Relaxed surfaces of Sr3B2O6 (R-3c)

Miller indices refer to the conventional cell with roughly a = 9.0 Å, c = 12.4 Å. A slab's termination, or an adsorbate's site, needn't be the most stable one. Unless it was free, the lattice is the bulk crystal's, which may come from another functional.

A (01-12) slab (12 B, 36 O and 18 Sr atoms), relaxed in PBEsol:
66
Lattice="6.6501 0 0 0 9.0047 0 0 0 29.3234" pbc="T T F"
O 4.278 5.344 7.788
O 0.953 8.163 7.788
Sr 2.05 6.024 8.145
Sr 5.375 7.483 8.145
B 5.241 4.603 8.439
B 1.916 8.904 8.439
O 1.851 1.229 8.744
O 5.176 3.273 8.744
O 6.412 5.32 8.865
O 3.087 8.187 8.865
Sr 4.076 1.45 9.785
Sr 0.751 3.052 9.785
O 2.151 5.275 10.419
O 5.476 8.232 10.419
O 6.283 1.378 11.136
O 2.958 3.125 11.136
B 3.096 4.507 11.1
B 6.421 9 11.1
Sr 6.443 6.054 11.429
Sr 3.118 7.453 11.429
O 4.136 5.135 11.777
O 0.811 8.372 11.777
O 3.673 0.629 12.592
O 0.348 3.874 12.592
Sr 1.426 1.588 12.942
Sr 4.751 2.914 12.942
B 4.653 0.002 13.355
B 1.328 4.501 13.355
O 1.404 5.893 13.376
O 4.729 7.614 13.376
O 5.589 0.755 14.058
O 2.264 3.747 14.058
Sr 3.604 5.838 14.662
Sr 0.279 7.669 14.662
O 1.619 0.755 15.265
O 4.944 3.747 15.265
O 5.804 5.893 15.947
O 2.479 7.614 15.947
B 2.554 0.002 15.968
B 5.879 4.501 15.968
Sr 5.781 1.588 16.381
Sr 2.456 2.914 16.381
O 3.534 0.629 16.731
O 0.209 3.874 16.731
O 3.071 5.135 17.547
O 6.396 8.372 17.547
Sr 0.764 6.054 17.895
Sr 4.089 7.453 17.895
O 0.925 1.378 18.187
O 4.25 3.125 18.187
B 4.112 4.507 18.224
B 0.787 9 18.224
O 5.057 5.275 18.905
O 1.732 8.232 18.905
Sr 3.131 1.45 19.539
Sr 6.456 3.052 19.539
O 0.796 5.32 20.459
O 4.121 8.187 20.459
O 5.356 1.229 20.579
O 2.031 3.273 20.579
B 1.967 4.603 20.884
B 5.292 8.904 20.884
Sr 5.157 6.024 21.178
Sr 1.832 7.483 21.178
O 2.929 5.344 21.535
O 6.254 8.163 21.535

A (11-20) slab (12 B, 36 O and 18 Sr atoms), relaxed in PBEsol:
66
Lattice="6.6501 0 0 1.107 9.7254 0 0 0 27.6005" pbc="T T F"
Sr 0.964 0.707 7.887
Sr 2.915 4.155 7.887
O 1.383 6.104 7.957
O 3.602 8.484 7.957
Sr 5.818 7.294 8.128
O 3.277 1.795 8.465
O 0.601 3.068 8.465
O 5.247 0.265 8.596
O 5.282 4.598 8.596
B 4.25 1.075 9.165
B 6.279 3.788 9.165
B 1.437 6.034 9.317
B 3.549 8.554 9.317
O 2.382 5.203 9.966
O 2.604 9.385 9.966
O 7.163 6.729 10.115
O 4.473 7.859 10.115
O 4.196 1.161 10.579
Sr 1.939 2.431 10.627
O 6.333 3.701 10.579
Sr 4.661 5.538 10.907
Sr 6.975 9.05 10.907
Sr 1.344 5.602 12.227
Sr 3.641 8.986 12.227
O 0.829 1.163 12.403
Sr 5.264 2.431 12.424
O 3.049 3.7 12.403
O 3.823 6.671 13.056
O 1.163 7.917 13.056
O 5.738 5.206 13.174
O 5.898 9.382 13.174
B 0.886 1.116 13.794
B 2.992 3.746 13.794
B 4.765 5.979 13.806
B 6.871 8.609 13.806
O 1.859 0.343 14.426
O 2.019 4.519 14.426
O 6.594 1.808 14.544
O 3.934 3.054 14.544
O 4.708 6.025 15.198
Sr 2.493 7.294 15.176
O 6.928 8.563 15.198
Sr 4.116 0.74 15.374
Sr 6.413 4.123 15.374
Sr 0.782 0.676 16.694
Sr 3.096 4.187 16.694
O 1.424 6.024 17.022
Sr 5.818 7.294 16.973
O 3.561 8.564 17.022
O 3.284 1.866 17.485
O 0.594 2.997 17.485
O 5.153 0.34 17.634
O 5.376 4.523 17.634
B 4.208 1.171 18.283
B 6.32 3.691 18.283
B 1.478 5.937 18.435
B 3.507 8.651 18.435
O 2.476 5.127 19.004
O 2.51 9.461 19.004
O 7.156 6.658 19.135
O 4.48 7.931 19.135
Sr 1.939 2.431 19.473
O 4.155 1.241 19.643
O 6.374 3.622 19.643
Sr 4.842 5.57 19.714
Sr 6.793 9.018 19.714

A (0001) slab (12 B, 36 O and 18 Sr atoms), relaxed in PBEsol:
66
Lattice="9.0047 0 0 -4.5024 7.7983 0 0 0 26.5565" pbc="T T F"
B 0 0 7.862
O 1.386 0.157 7.886
O 8.176 1.122 7.886
O 3.945 6.52 7.886
Sr 1.127 2.566 8.21
Sr -2.844 5.54 8.21
Sr 1.717 7.491 8.21
O -0.807 4.075 8.563
O 1.377 5.062 8.563
B 0 5.199 8.59
O -0.57 6.459 8.563
O 5.136 1.362 9.642
B 4.502 2.599 9.629
O 3.114 2.67 9.642
O 5.257 3.767 9.642
Sr 2.923 0.218 10.148
Sr 7.355 2.423 10.148
Sr 3.229 5.158 10.148
B 0 0 10.626
O 0.601 1.259 10.618
O -3.713 6.648 10.618
O 3.112 7.689 10.618
O -0.638 3.96 11.881
B 0 5.199 11.862
O 1.392 5.266 11.881
O -0.754 6.371 11.881
Sr 1.568 2.772 12.289
Sr -2.886 5.055 12.289
Sr 1.318 7.77 12.289
O 3.734 1.438 12.544
O 5.892 2.515 12.544
O 3.881 3.845 12.544
B 4.502 2.599 12.555
B 0 0 14.001
O 7.615 0.085 14.012
O 0.768 1.161 14.012
O 5.124 6.552 14.012
Sr -1.318 2.627 14.267
Sr 2.886 5.343 14.267
Sr -1.568 7.626 14.267
O 0.754 4.027 14.675
O -1.392 5.132 14.675
B 0 5.199 14.694
O 0.638 6.438 14.675
O 3.901 1.34 15.938
B 4.502 2.599 15.931
O 5.893 2.708 15.938
O 3.713 3.749 15.938
Sr 6.152 0.177 16.408
Sr 1.579 2.382 16.408
Sr 5.775 5.24 16.408
B 0 0 16.928
O -0.633 1.237 16.914
O 3.747 6.631 16.914
O -3.114 7.728 16.914
O 0.57 3.938 17.994
B 0 5.199 17.966
O -1.377 5.335 17.994
O 0.807 6.323 17.994
Sr 3.375 0.034 18.346
Sr 7.288 2.906 18.346
Sr 2.844 4.858 18.346
O 5.331 1.478 18.671
O 3.117 2.442 18.671
B 4.502 2.599 18.694
O 5.059 3.878 18.671

A (11-23) slab (16 B, 48 O and 24 Sr atoms), relaxed in PBEsol with the first 34 atoms held:
88
Lattice="6.6501 0 0 -0.5535 14.3558 0 0 0 27.6696" pbc="T T F"
B 0.772 5.32 11.838
O 1.084 10.922 11.851
Sr 4.212 3.677 11.99
Sr -0.275 8.772 11.99
O 0.195 0.003 12.209
Sr 1.889 13.319 12.187
O 3.134 1.407 12.41
Sr 0.887 2.448 12.432
Sr 3.05 6.994 12.63
Sr 5.214 12.089 12.63
O 1.691 4.844 12.769
B 2.004 10.446 12.782
O 1.933 9.125 13.217
O 2.967 11.302 13.31
B 4.097 1.084 13.363
O 5.016 2.045 13.776
O 5.258 7.505 13.8
O 4.409 5.249 13.893
O 3.614 14.145 13.869
B 5.329 6.209 14.307
O 5.905 10.348 14.36
O 0.289 12.525 14.453
O 1.084 2.45 14.901
B 0.218 11.204 14.888
Sr 6.375 0.299 15.04
Sr 3.658 9.56 15.04
Sr 1.889 4.846 15.237
O 6.292 5.886 15.259
O 2.58 7.291 15.46
Sr 0.333 8.331 15.483
Sr 5.214 3.617 15.68
Sr 2.497 12.878 15.68
B 2.004 1.973 15.832
O 1.138 10.727 15.819
O 5.572 10.119 7.937
O 4.842 7.774 7.966
B 5.737 8.796 8.229
O 1.466 0.806 8.578
O -0.312 13.058 8.711
O 1.545 5.067 8.859
Sr 2.647 7.552 8.919
Sr 4.271 11.928 8.889
B 0.806 13.804 8.871
Sr 0.477 2.832 9.045
O 0.271 8.429 8.989
Sr 0.758 10.86 9.384
O 1.972 13.196 9.438
Sr 5.915 6.303 9.537
O 2.996 9.916 9.615
Sr 3.569 1.024 9.747
B 2.57 4.611 9.666
O 2.568 3.253 10.095
O 3.608 5.412 10.105
B 4.04 9.56 10.436
O 5.826 1.604 10.702
O 5.004 10.503 10.806
O 4.176 8.241 10.873
O 4.343 13.738 10.935
B 5.872 0.305 11.259
O -0.157 4.424 11.285
O 0.801 6.644 11.465
O 1.974 0.65 16.205
O 2.933 2.87 16.384
B 3.554 6.988 16.411
O 4.529 7.912 16.735
O 4.697 13.409 16.796
O 3.868 11.146 16.863
O 3.6 5.689 16.968
B 4.832 12.09 17.233
O 5.817 1.882 17.565
O 0.208 4.041 17.575
Sr 5.856 6.27 17.923
B 0.206 2.682 18.003
Sr 3.51 0.991 18.133
O 5.876 11.733 18.054
O 0.25 8.453 18.232
Sr 1.464 10.789 18.286
Sr 2.299 4.462 18.625
O 1.951 13.22 18.681
O 1.231 2.227 18.81
B 1.416 7.846 18.798
Sr 4.601 9.721 18.78
Sr -0.425 14.097 18.75
O 2.534 8.592 18.958
O 1.31 6.487 19.092
B 3.135 12.854 19.441
O 3.3 11.531 19.732
O 4.03 13.876 19.704
